Relaxed structures: amorphous SiO2/HfO2 with an oxide layer of 75% W and 25% Ti

Each slab has the added oxide between SiO2 below and HfO2 above. Learned potentials melted, quenched and relaxed it. DFT then relaxed only its middle, for up to 12 steps.

A slab (Hf24O118Si24Ti2W6), relaxed in r2SCAN:
174
Lattice="10.5 0 0 0 10.5 0 0 0 30" pbc="T T F"
O 7.487 4.775 5.09
O 4.785 4.361 5.199
O 6.222 2.207 5.362
O 9.976 4.324 5.523
O 2.153 3.563 5.559
Si 6.265 3.812 5.648
O 9.567 6.902 5.555
O 0.274 1.742 5.849
O 1.538 8.068 5.775
Si 8.825 5.439 5.853
O 9.984 9.557 5.944
O 6.051 10.086 5.922
O 8.296 1.01 6.016
Si 0.625 3.317 6.093
Si 3.409 4.463 6.082
O 2.889 5.972 6.104
O 4.306 8.141 6.179
Si 6.728 1.001 6.346
Si 10.488 8.053 6.293
Si 9.77 0.587 6.437
Si 2.859 7.511 6.544
Si 5.507 8.925 6.925
O 6.395 3.799 7.269
O 8.242 5.737 7.339
O 6.797 7.999 7.363
O 0.604 3.731 7.648
O 3.838 4.085 7.616
O 0.049 7.833 7.945
O 9.853 0.628 8.043
O 6.477 1.127 7.974
O 2.609 7.785 8.127
Si 7.15 6.618 8.156
O 4.895 9.647 8.244
Si 5.287 4.387 8.278
O 5.663 5.964 8.344
Si 1.274 8.263 8.923
Si 5.745 0.19 9.095
Si 0.98 3.554 9.23
O 1.179 9.839 9.309
Si 0.264 0.672 9.371
O 1.228 1.963 9.399
O 7.855 7.018 9.517
O 5.595 3.682 9.731
O 2.316 4.269 9.844
O 6.796 9.788 9.938
O 10.248 4.15 10.142
O 4.661 0.774 10.174
O 1.335 7.489 10.341
O 9.846 0.823 10.69
O 3.519 8.868 10.779
O 7.728 2.419 10.946
Si 6.613 3.635 11.019
Si 7.881 6.591 11.058
O 7.188 5.137 11.183
O 3.454 6.225 11.297
Si 2.633 7.63 11.318
Si 2.655 4.791 11.357
Si 4.067 10.285 11.353
O 9.424 6.382 11.482
Si 6.809 9.396 11.52
Si 10.215 4.966 11.573
Si 8.648 1.271 11.679
O 7.16 7.837 11.822
O 1.241 5.198 12.025
O 2.898 0.559 12.148
O 7.932 10.383 12.074
O 5.393 9.838 12.207
O 3.395 3.718 12.289
O 5.863 3.331 12.402
O 9.487 4.125 12.743
O 2.133 8.057 12.813
O 1.055 2.418 13.139
O 9.163 1.621 13.202
Si 2.02 1.125 13.418
W 4.552 3.046 13.704
O 9.679 8.855 13.888
Ti 10.146 3.086 14.071
O 0.306 6.476 14.148
W 0.801 8.098 14.127
O 1.069 10.492 14.061
O 3.169 1.911 14.293
O 5.744 1.848 14.507
Ti 9.452 0.144 14.638
O 7.643 10.486 14.659
O 4.526 4.346 14.796
O 4.438 10.092 14.939
O 8.87 4.31 15.333
W 5.966 0.16 15.464
O 1.099 3.944 15.461
O 9.83 1.808 15.594
O 1.259 8.29 15.862
O 6.387 8.964 16.291
O 9.742 10.018 16.433
W 2.189 4.104 16.828
O 2.914 5.695 16.784
O 7.171 6.06 16.82
W 8.655 5.038 16.914
O 5.975 1.07 17.05
O 3.566 2.888 17.006
O 9.992 6.222 16.983
O 1.335 2.066 17.522
Hf 0.018 8.302 17.477
Hf 9.96 1.225 17.597
O 8.831 3.268 17.786
Hf 6.565 7.857 17.82
O 3.145 10.427 17.98
W 2.992 1.573 18.364
O 8.538 8.297 18.355
O 1.614 4.491 18.593
O 0.43 9.909 18.646
O 4.771 7.331 18.688
O 1.522 7.558 18.679
O 8.366 0.577 18.771
O 4.692 4.8 18.79
O 5.682 9.552 18.794
Hf 6.375 0.896 19.022
O 8.449 5.345 18.957
Hf 3.179 6.168 19.035
O 4.616 2.02 19.293
O 10.228 2.435 19.784
Hf 8.614 3.544 19.936
O 2.214 1.853 19.981
O 6.877 2.619 20.04
Hf 8.641 9.509 20.159
Hf 5.181 3.82 20.312
O 6.969 7.795 20.305
Hf 1.413 8.891 20.311
Hf 1.26 3.575 20.437
Hf 4.801 8.623 20.391
Hf 8.448 6.531 20.524
O 9.981 7.775 20.482
O 3.139 7.415 20.629
O 3.134 4.656 20.784
O 3.238 9.921 20.779
O 10.105 4.85 20.878
O 6.846 5.007 20.911
O 6.832 10.357 20.854
O 10.314 10.218 20.97
O 1.48 3.636 22.501
O 4.982 3.633 22.5
O 8.477 3.635 22.498
O 1.484 8.886 22.505
O 4.978 8.884 22.499
O 8.479 8.884 22.502
O 1.479 0.914 22.697
O 4.978 0.913 22.698
O 8.479 0.911 22.696
O 1.48 6.164 22.696
O 4.98 6.162 22.694
O 8.48 6.163 22.696
Hf 3.229 5.05 22.982
Hf 6.729 5.05 22.982
Hf 10.229 5.051 22.983
Hf 3.228 10.299 22.987
Hf 6.727 10.3 22.984
Hf 10.229 10.301 22.986
Hf 1.479 2.387 24.086
Hf 4.979 2.387 24.087
Hf 8.478 2.388 24.083
Hf 1.481 7.635 24.088
Hf 4.98 7.636 24.084
Hf 8.48 7.636 24.087
O 3.227 1.24 24.513
O 6.729 1.241 24.508
O 10.229 1.242 24.511
O 3.23 3.682 24.458
O 6.729 3.684 24.46
O 10.226 3.683 24.457
O 3.231 6.489 24.509
O 6.73 6.491 24.508
O 10.231 6.49 24.51
O 3.233 8.931 24.464
O 6.727 8.933 24.458
O 10.228 8.932 24.462

A slab (Hf24O118Si24Ti2W6), relaxed in r2SCAN:
174
Lattice="10.5 0 0 0 10.5 0 0 0 30" pbc="T T F"
O 8.751 1.072 5.05
O 0.899 1.515 5.167
O 9.747 3.645 5.258
O 7.981 8.925 5.328
O 6.188 0.344 5.528
O 9.071 6.394 5.534
O 3.649 1.097 5.582
Si 9.928 2.061 5.638
Si 7.746 10.481 5.767
O 7.373 4.471 5.906
Si 8.949 4.845 6.039
Si 2.13 1.106 6.165
Si 8.864 7.868 6.209
O 10.311 8.581 6.288
Si 5.07 1.144 6.38
O 5.533 2.681 6.546
O 1.906 10.106 6.742
Si 6.373 3.944 7.057
O 9.815 1.931 7.267
O 2.064 2.247 7.299
O 8.029 0.079 7.373
O 5.334 5.141 7.398
Si 0.784 9.171 7.425
O 9.45 4.824 7.596
O 8.181 7.773 7.694
O 4.922 0.519 7.88
O 1.421 7.861 8.111
Si 9.256 0.728 8.206
O 7.304 3.575 8.351
O 10.433 10.126 8.437
O 3.167 4.187 8.547
Si 4.35 5.271 8.666
O 3.718 6.763 8.746
Si 2.384 2.801 8.762
Si 8.516 4.538 8.9
Si 2.279 7.26 9.336
Si 8.064 7.536 9.295
Si 4.661 0.869 9.435
O 8.042 5.947 9.491
O 9.1 1.408 9.635
O 3.341 1.781 9.558
O 1.026 2.779 9.648
O 5.291 4.955 9.924
O 5.862 1.695 10.145
O 9.288 3.911 10.146
O 6.724 7.985 10.121
O 9.271 8.309 10.1
O 1.666 5.981 10.181
Si 10.083 2.528 10.329
O 4.416 10.033 10.322
O 2.315 8.435 10.452
Si 5.19 4.998 11.526
Si 5.959 2.025 11.744
Si 2.121 5.674 11.727
Si 6.625 7.663 11.74
Si 9.247 8.864 11.65
O 10.102 2.067 11.876
O 3.7 5.47 11.88
Si 4.502 9.902 11.938
O 8.66 10.329 11.915
Si 1.834 8.518 12.001
O 7.5 2.083 12.141
O 5.381 3.502 12.078
O 6.209 6.129 12.073
O 0.297 8.996 12.155
O 1.442 4.28 12.253
O 5.479 8.666 12.322
O 8.126 7.893 12.359
O 5.072 0.833 12.469
Si 8.832 1.297 12.573
O 1.829 7.012 12.594
O 2.987 9.568 12.631
O 1.915 1.687 13.77
W 1.739 3.63 14.002
O 9.004 1.277 14.17
O 6.288 2.358 14.546
O 3.601 3.255 14.587
O 2.026 5.221 14.643
O 0.145 3.405 14.802
Hf 2.228 0.109 14.957
O 1.673 8.686 15.015
O 4.149 0.707 15.325
W 4.945 2.44 15.559
Ti 9.502 2.143 15.711
O 0.673 1 15.974
Ti 2.579 7.616 16.192
O 6.511 10.195 16.16
O 4.048 8.532 16.304
O 5.327 4.172 16.38
O 8.669 8.463 16.527
O 8.281 3.128 16.551
O 3.152 5.784 16.747
O 2.542 0.066 17.122
O 8.88 0.765 17.23
O 5.422 1.803 17.294
W 7.832 9.726 17.303
Hf 4.701 10.26 17.295
O 2.713 2.744 17.37
W 1.468 1.568 17.645
O 0.025 2.778 17.569
W 4.535 5.175 17.637
O 5.746 6.442 17.755
O 2.007 7.728 17.913
O 6.137 9.112 18.247
Hf 8.654 2.679 18.488
O 7.089 3.842 19.045
O 4.375 3.896 19.002
O 8.393 9.308 19.149
O 4.334 0.729 19.22
O 0.963 1.016 19.287
O 7.426 1.275 19.385
O 3.781 6.26 19.38
O 3.827 8.683 19.417
Hf 5.664 2.286 19.604
O 0.602 6.33 19.573
O 7.59 6.664 19.597
Hf 5.654 7.557 19.583
O 0.596 8.787 19.577
W 2.174 7.656 19.789
Hf 9.379 7.625 19.954
O 9.399 3.835 20.145
O 2.207 3.843 20.826
Hf 7.452 4.964 20.766
Hf 0.504 4.809 20.914
Hf 3.938 4.815 20.92
O 5.953 9.037 20.932
Hf 4.054 10.193 20.923
Hf 7.666 10.3 20.893
Hf 0.589 10.37 20.957
O 5.698 3.693 21.143
O 5.709 6.232 21.248
O 2.289 8.894 21.204
O 9.366 0.977 21.346
O 2.332 6.389 21.334
O 2.36 0.866 21.437
O 5.754 1.035 21.352
O 9.273 6.112 21.415
O 9.25 8.911 21.408
O 0.552 5.095 23.027
O 4.044 5.087 23.024
O 7.545 5.089 23.022
O 0.545 10.344 23.022
O 4.046 10.339 23.02
O 7.55 10.338 23.02
O 0.547 2.372 23.213
O 4.047 2.365 23.216
O 7.549 2.365 23.216
O 0.549 7.621 23.216
O 4.047 7.614 23.218
O 7.549 7.615 23.217
Hf 2.295 1.254 23.502
Hf 5.797 1.252 23.503
Hf 9.299 1.253 23.505
Hf 2.297 6.502 23.511
Hf 5.797 6.501 23.507
Hf 9.299 6.504 23.506
Hf 0.548 3.838 24.608
Hf 4.046 3.837 24.607
Hf 7.548 3.836 24.605
Hf 0.548 9.09 24.606
Hf 4.048 9.088 24.604
Hf 7.549 9.088 24.605
O 2.296 2.688 25.031
O 5.798 2.688 25.03
O 9.299 2.689 25.033
O 2.298 5.131 24.987
O 5.796 5.13 24.98
O 9.295 5.13 24.977
O 2.298 7.942 25.034
O 5.798 7.939 25.03
O 9.299 7.939 25.033
O 2.296 10.383 24.974
O 5.797 10.38 24.976
O 9.296 10.381 24.98

A slab (Hf24O118Si24Ti2W6), relaxed in r2SCAN:
174
Lattice="10.5 0 0 0 10.5 0 0 0 31" pbc="T T F"
O 8.5 3.417 5.24
O 6.526 1.433 5.758
Si 7.221 2.867 6.16
O 3.839 0.305 6.328
O 5.876 3.805 6.372
Si 9.366 3.855 6.629
Si 5.399 0.698 6.725
O 0.466 3.497 6.849
O 9.153 5.465 6.782
O 6.089 9.77 6.992
O 1.533 9.385 7.179
Si 2.679 0.043 7.476
O 8.234 2.994 7.512
O 3.312 3.668 7.473
O 7.688 7.738 7.57
O 1.906 1.447 7.708
Si 4.943 3.433 7.683
Si 1.785 3.06 7.775
O 5.182 1.82 7.915
Si 8.811 6.591 7.903
O 10.291 7.312 8.095
Si 6.584 8.789 8.16
Si 1.046 8.331 8.358
O 2.461 7.602 8.801
O 5.242 8.067 8.782
O 3.459 9.999 8.822
O 5.672 4.279 8.863
O 8.081 5.749 9.1
O 7.314 9.8 9.209
O 1.367 3.552 9.271
Si 3.756 8.474 9.354
O 0.505 9.265 9.572
Si 6.733 5.061 9.804
O 5.73 6.103 10.603
O 7.346 3.93 10.783
Si 7.647 10.122 10.773
Si 1.764 3.585 10.861
O 4.076 8.35 10.909
O 7.645 1.244 10.968
O 3.384 3.711 11.056
Si 0.076 8.948 11.089
O 9.015 9.332 11.136
O 0.988 4.902 11.388
Si 4.627 6.918 11.491
O 0.54 7.422 11.469
Si 7.06 2.596 11.654
O 3.135 6.305 11.735
O 6.546 9.559 11.827
O 1.311 2.392 11.9
O 5.469 2.496 11.991
Si 1.531 6.262 12.03
O 0.881 9.868 12.121
Si 4.28 3.522 12.424
O 5.482 7.332 12.822
O 7.828 2.824 13.061
O 4.914 4.853 13.108
Si 1.853 2.168 13.446
O 3.263 2.956 13.551
Si 1.406 9.782 13.642
O 1.452 6.155 13.667
W 6.236 9.129 13.652
O 2.195 0.649 13.833
O 8.243 8.99 13.834
O 4.682 9.802 13.791
O 2.4 8.522 13.898
Ti 5.679 6.089 14.336
O 7.226 5.148 14.369
Si 7.612 3.577 14.46
O 0.792 2.61 14.573
Si 2.284 7.116 14.659
O 0.172 9.617 14.665
O 6.688 0.242 14.807
O 6.225 7.806 14.957
Si 9.303 8.82 15.01
O 3.768 6.496 15.096
O 6.396 2.827 15.296
O 8.936 3.43 15.31
O 9.63 7.3 15.448
Si 10.447 3.205 15.808
O 4.277 1.306 16.09
O 0.58 4.659 16.116
W 6.213 1.222 16.24
O 1.788 7.213 16.205
O 8.782 9.48 16.421
O 5.638 5.907 16.458
Hf 0.03 6.289 16.867
W 3.908 6.787 17.094
O 6.223 9.875 17.123
O 7.743 1.477 17.175
O 10.324 2.421 17.208
O 3.062 3.513 17.271
O 3.968 8.455 17.287
O 8.563 5.545 17.469
W 3.52 1.925 17.703
O 6.505 3.88 17.933
W 6.826 5.538 17.944
O 2.125 0.861 18.041
W 7.782 9.504 17.965
O 5.388 1.538 18.139
O 2.732 6.084 18.232
O 7.799 7.782 18.351
O 5.223 6.526 18.671
Hf 9.145 2.025 18.765
O 0.257 6.084 18.904
O 9.037 10.484 18.864
O 3.639 2.18 19.705
O 6.756 9.903 19.761
O 7.355 2.143 19.942
O 7.108 5.522 19.917
O 0.818 9.435 19.859
O 0.213 1.696 20.042
O 9.427 3.846 19.968
Hf 1.915 0.561 20.133
Hf 5.575 1.062 20.139
O 3.86 10.192 20.069
O 3.804 4.816 20.233
Hf 1.987 5.948 20.157
Hf 9.229 5.965 20.282
Ti 5.172 6.114 20.634
O 3.362 7.22 20.786
O 8.691 7.788 20.944
O 0.508 6.855 21.24
Hf 3.6 3.3 21.54
Hf 7.438 3.465 21.528
O 5.69 7.713 21.465
Hf 0.065 8.795 21.515
Hf 7.289 9.069 21.534
O 5.471 2.454 21.628
Hf 0.121 3.051 21.606
Hf 3.927 8.959 21.585
O 2.028 2.024 21.745
O 1.763 4.582 21.717
O 5.62 4.989 22.019
O 8.923 5.021 22.046
O 2.013 9.822 22.014
O 5.551 10.256 22.032
O 9 10.048 22.054
O 8.9 2.356 22.191
O 0.238 3.707 23.684
O 3.735 3.7 23.685
O 7.232 3.703 23.688
O 0.236 8.957 23.685
O 3.737 8.951 23.676
O 7.237 8.955 23.681
O 0.238 0.983 23.871
O 3.738 0.978 23.879
O 7.239 0.982 23.874
O 0.235 6.234 23.882
O 3.736 6.225 23.872
O 7.238 6.23 23.875
Hf 1.983 5.115 24.167
Hf 5.486 5.111 24.166
Hf 8.987 5.117 24.169
Hf 1.987 10.365 24.163
Hf 5.488 10.364 24.163
Hf 8.988 10.366 24.163
Hf 3.737 2.448 25.27
Hf 7.238 2.448 25.269
Hf 0.238 2.45 25.265
Hf 0.237 7.704 25.27
Hf 3.738 7.699 25.26
Hf 7.238 7.701 25.264
O 1.983 3.742 25.642
O 5.483 3.744 25.645
O 8.989 3.742 25.639
O 1.989 8.994 25.636
O 5.486 8.993 25.634
O 8.986 8.995 25.637
O 1.986 1.3 25.692
O 5.49 1.302 25.691
O 8.988 1.3 25.691
O 1.989 6.553 25.693
O 5.487 6.552 25.687
O 8.985 6.554 25.698

A slab (Hf24O118Si24Ti2W6), relaxed in r2SCAN:
174
Lattice="10.5 0 0 0 10.5 0 0 0 30" pbc="T T F"
O 1.021 2.878 5.132
O 8.848 3.365 5.112
O 9.662 0.844 5.262
O 3.728 3.622 5.297
O 1.872 5.429 5.319
O 8.555 5.945 5.341
O 8.934 8.699 5.259
O 5.6 1.878 5.6
O 6.349 4.383 5.594
Si 10.038 2.383 5.652
Si 2.183 3.877 5.727
Si 7.954 4.515 5.858
O 3.03 7.819 5.946
Si 5.149 3.364 6.045
Si 8.817 10.15 5.994
Si 9.135 7.288 6.061
O 4.617 9.996 6.114
O 7.244 10.468 6.111
O 0.26 7.228 6.238
Si 1.817 6.752 6.274
Si 5.798 0.552 6.49
Si 4.233 8.568 6.781
O 5.679 7.827 6.976
O 10.024 2.492 7.28
O 2.139 3.711 7.348
O 8.223 7.359 7.42
O 8.171 4.303 7.473
O 9.385 9.998 7.495
O 4.959 3.397 7.673
O 2.187 6.271 7.785
O 5.723 0.973 8.073
Si 6.803 7.678 8.145
Si 9.48 3.697 8.222
O 0.044 4.913 8.324
O 3.749 8.803 8.295
O 1.15 9.013 8.293
Si 1.66 4.864 8.38
Si 10.202 9.527 8.777
Si 5.279 2.323 8.871
O 6.29 6.412 9.051
Si 2.455 8.78 9.252
O 7.133 8.833 9.297
O 10.266 0.417 9.629
O 9.187 2.967 9.624
O 9.622 8.34 9.7
O 6.481 2.855 9.827
O 4.035 2.028 9.896
O 2.199 4.714 9.863
Si 10.104 1.845 10.338
O 2.571 7.492 10.262
O 2.371 10.038 10.268
Si 8.215 8.452 10.507
O 1.029 2.524 10.604
Si 6.232 6.428 10.679
Si 1.675 3.918 11.169
O 7.653 7.085 11.165
O 5.05 7.424 11.179
O 6.013 4.962 11.29
Si 6.434 3.392 11.372
Si 3.86 2.152 11.535
Si 3.493 7.458 11.613
O 8.562 9.483 11.708
O 9.445 1.452 11.774
O 3 3.452 11.937
Si 2.273 10.092 11.885
O 5.335 2.447 12.125
O 0.688 4.776 12.083
O 3.13 0.904 12.265
O 7.748 3.268 12.271
O 0.704 10.073 12.393
O 3.057 8.787 12.451
Si 9.615 10.458 12.473
O 3.316 6.203 12.632
Ti 8.496 2.251 13.627
O 9.403 6.626 13.747
O 8.99 0.431 13.879
Hf 0.379 4.972 14.033
O 9.832 3.243 14.065
O 4.834 4.781 14.524
W 3.283 6.138 14.533
O 2.199 4.32 14.58
O 1.6 6.743 14.595
O 6.914 2.624 14.803
O 4.339 7.479 14.944
O 7.129 7.766 15.102
W 8.672 6.58 15.355
W 6.006 3.92 15.617
O 7.258 5.261 15.558
O 9.797 5.25 15.85
O 5.04 9.933 15.849
O 4.265 2.747 16.112
W 5.876 8.508 16.282
O 1.048 2.761 16.41
Ti 2.698 3.688 16.375
O 3.232 5.587 16.494
O 9.422 7.735 16.531
O 8.968 1.825 16.584
O 6.052 3.827 17.418
O 4.979 7.426 17.433
O 7.108 9.124 17.44
W 10.366 1.963 17.576
O 1.697 8.377 17.64
O 0.78 0.405 17.804
Hf 3.116 6.956 18.141
Hf 4.811 2.272 18.189
O 2.843 3.473 18.194
O 6.25 1.022 18.323
O 1.249 5.902 18.32
Hf 10.436 7.46 18.311
O 0.044 3.277 18.896
O 8.95 5.98 19.022
Hf 7.619 10.3 19.031
O 3.371 0.994 19.148
Hf 1.999 9.881 19.112
O 9.126 1.246 19.198
O 9.167 8.851 19.271
O 3.625 8.638 19.422
O 3.523 5.616 19.608
Hf 1.708 4.43 19.696
O 4.954 3.013 20.033
O 0.981 8.134 20.031
O 6.491 9.463 20.412
O 0.84 0.092 20.645
O 0.224 5.292 20.721
O 6.947 5.294 20.734
W 8.86 5.458 20.716
O 1.54 2.592 20.77
Hf 10.082 1.872 20.895
Hf 3.455 1.949 20.983
Hf 4.923 5.166 21.067
Hf 4.771 8.927 21.076
Hf 10.056 9.026 21.104
O 8.936 3.604 21.419
O 8.926 7.126 21.548
O 3.683 0.045 21.627
O 8.955 0.205 21.574
O 4.34 7.053 21.586
O 3.454 3.904 21.689
O 10.18 1.887 23.241
O 10.181 5.382 23.245
O 10.181 8.887 23.243
O 4.933 1.89 23.261
O 4.931 5.388 23.26
O 4.934 8.884 23.259
O 2.405 1.886 23.448
O 7.652 1.883 23.445
O 7.652 5.384 23.439
O 2.408 8.887 23.45
O 7.652 8.883 23.436
O 2.406 5.382 23.451
Hf 3.521 0.136 23.743
Hf 8.769 0.133 23.722
Hf 3.523 3.634 23.746
Hf 8.77 3.634 23.723
Hf 3.524 7.135 23.744
Hf 8.771 7.133 23.723
Hf 0.928 1.883 24.831
Hf 6.188 1.882 24.843
Hf 0.932 5.381 24.833
Hf 6.188 5.383 24.84
Hf 0.932 8.884 24.831
Hf 6.19 8.881 24.838
O 4.892 0.136 25.215
O 10.136 0.139 25.197
O 4.894 3.638 25.22
O 10.138 3.633 25.198
O 4.892 7.135 25.22
O 10.139 7.135 25.198
O 2.078 0.134 25.264
O 7.336 0.128 25.256
O 2.08 3.631 25.267
O 7.336 3.635 25.256
O 2.079 7.134 25.26
O 7.337 7.133 25.254

A slab (Hf24O118Si24Ti2W6), relaxed in r2SCAN:
174
Lattice="10.5 0 0 0 10.5 0 0 0 31" pbc="T T F"
O 0.058 4.29 5.492
O 0.013 8.662 5.484
O 9.067 2.102 5.601
O 8.322 10.027 5.563
O 1.52 6.485 5.735
O 8.272 7.332 5.758
O 2.578 8.879 5.824
O 6.614 1.457 5.882
O 2.605 4.09 5.857
O 8.034 4.657 5.955
Si 9.034 8.709 6.134
Si 8.101 0.973 6.237
Si 9.26 3.594 6.161
Si 1.323 4.971 6.232
Si 1.286 8.006 6.213
O 4.821 10.1 6.247
O 4.25 2.17 6.341
O 4.728 7.453 6.378
Si 5.319 1.043 6.737
O 4.949 4.838 6.68
Si 3.943 8.838 6.674
Si 3.852 3.66 6.77
Si 8.076 6.075 6.761
Si 5.199 6.271 7.384
O 6.773 6.34 7.645
O 9.481 3.463 7.778
O 9.29 6.03 7.843
O 1.049 8.034 7.825
O 9.126 8.83 7.758
O 8.233 0.871 7.86
O 1.112 4.947 7.86
O 5.707 0.946 8.328
O 3.523 3.583 8.33
O 3.565 8.89 8.253
Si 10.117 4.784 8.482
O 4.507 6.543 8.832
Si 10.39 8.672 8.761
Si 7.152 0.854 9.079
O 1.491 1.993 9.107
O 0.328 10.127 9.337
Si 3.895 7.866 9.472
Si 2.691 3.054 9.59
O 7.407 2.179 9.982
O 10.014 7.755 10.019
Si 0.707 0.975 10.114
O 10.018 4.769 10.054
O 7.323 10.096 10.111
O 2.54 7.742 10.354
O 5.102 8.14 10.524
O 3.7 2.271 10.591
O 2.211 4.248 10.589
O 9.908 1.703 10.723
O 4.289 10.404 11.068
Si 8.44 2.165 11.235
O 1.739 0.675 11.352
Si 3.306 1.054 11.556
Si 9.62 4.809 11.621
Si 9.83 7.791 11.625
Si 7.572 9.972 11.736
O 8.494 3.664 11.839
Si 4.821 9.078 11.794
O 9.223 6.331 12.024
Si 2.328 7.638 11.968
O 8.801 8.968 12.041
O 7.915 0.987 12.248
Si 1.995 4.613 12.161
O 0.798 8.09 12.288
O 2.497 6.113 12.429
O 0.429 4.395 12.455
O 6.24 9.399 12.505
O 3.564 8.475 12.666
O 3.658 1.27 13.132
O 2.782 3.749 13.289
O 5.431 3.15 14.161
Ti 3.61 2.577 14.335
O 8.124 3.006 14.451
O 5.297 6.108 14.94
O 6.582 0.705 15.057
O 0.714 5.131 15.138
W 6.733 2.488 15.251
O 2.202 1.697 15.435
O 7.314 8.595 15.352
O 3.879 10.011 15.478
O 9.732 7.309 15.607
O 2.753 6.846 16.106
Hf 5.817 9.707 16.232
O 4.514 2.076 16.253
O 3.409 4.496 16.405
W 4.453 6.319 16.398
W 8.663 8.267 16.503
W 3.024 0.623 16.637
W 1.558 5.222 16.59
O 6.383 3.804 16.771
O 8.01 2.031 16.951
O 9.653 9.759 17.013
O 9.11 4.59 17.164
O 5.271 7.821 17.153
O 1.041 3.695 17.462
O 1.823 10.083 17.451
O 7.139 10.028 17.677
O 7.871 7.239 17.774
O 4.571 10.45 17.762
Hf 4.444 3.271 17.912
W 7.879 3.748 17.942
O 0.853 6.325 17.857
O 5.105 5.488 18.012
Hf 8.738 0.588 18.208
O 2.904 1.938 18.249
O 0.359 1.232 19.13
O 5.681 2.009 19.079
Hf 6.23 6.976 19.059
O 3.072 4.261 19.196
O 8.453 2.532 19.315
Hf 1.268 3.065 19.339
O 7.342 4.933 19.287
O 10.329 8.434 19.361
Hf 1.298 9.918 19.476
Ti 4.861 0.095 19.597
O 2.378 8.038 19.579
O 5.275 8.717 19.775
O 10.434 4.758 19.936
Hf 0.863 6.69 19.854
O 8.324 10.424 20.066
O 3.2 10.327 20.274
O 7.795 7.217 20.429
O 4.787 6.365 20.546
Hf 7.006 1.992 20.759
Hf 3.722 8.092 21.017
Hf 9.085 8.819 21.011
Hf 3.658 4.674 21.077
Hf 8.677 5.362 21.064
O 5.798 0.354 21.199
O 5.155 3.339 21.3
O 1.943 3.436 21.351
O 0.456 9.876 21.358
O 2.268 6.351 21.547
O 10.135 6.977 21.505
O 7.586 3.691 21.717
O 7.796 1.13 22.483
O 2.873 9.066 22.633
O 10.448 1.6 22.72
O 10.086 4.809 22.748
O 7.869 5.919 22.84
O 8.041 8.75 22.896
O 4.452 5.133 22.956
O 5.356 8.508 23.038
Hf 0.959 3.302 23.202
Hf 5.943 3.615 23.223
Hf 1.245 10.457 23.237
Hf 6.385 10.353 23.305
O 5.249 1.693 23.378
Hf 0.851 6.564 23.459
O 0.393 8.533 23.574
O 2.272 1.853 23.729
Hf 6.523 7.037 23.985
Hf 8.943 1.538 24.148
O 1.887 4.759 24.208
O 7.576 3.033 24.269
Hf 8.732 4.846 24.365
Hf 3.731 8.673 24.441
Hf 9.116 8.817 24.606
O 6.454 5.109 24.671
O 2.435 7.087 24.666
O 10.264 0.089 24.758
Hf 3.858 1.444 24.811
O 10.039 3.226 24.791
Hf 3.741 5.346 24.771
O 7.765 10.495 24.813
O 9.815 6.506 24.851
O 5.049 10.254 24.931
O 2.536 10.235 24.97
O 4.82 7.059 25.204
O 4.189 3.394 25.285
O 7.582 7.795 25.378
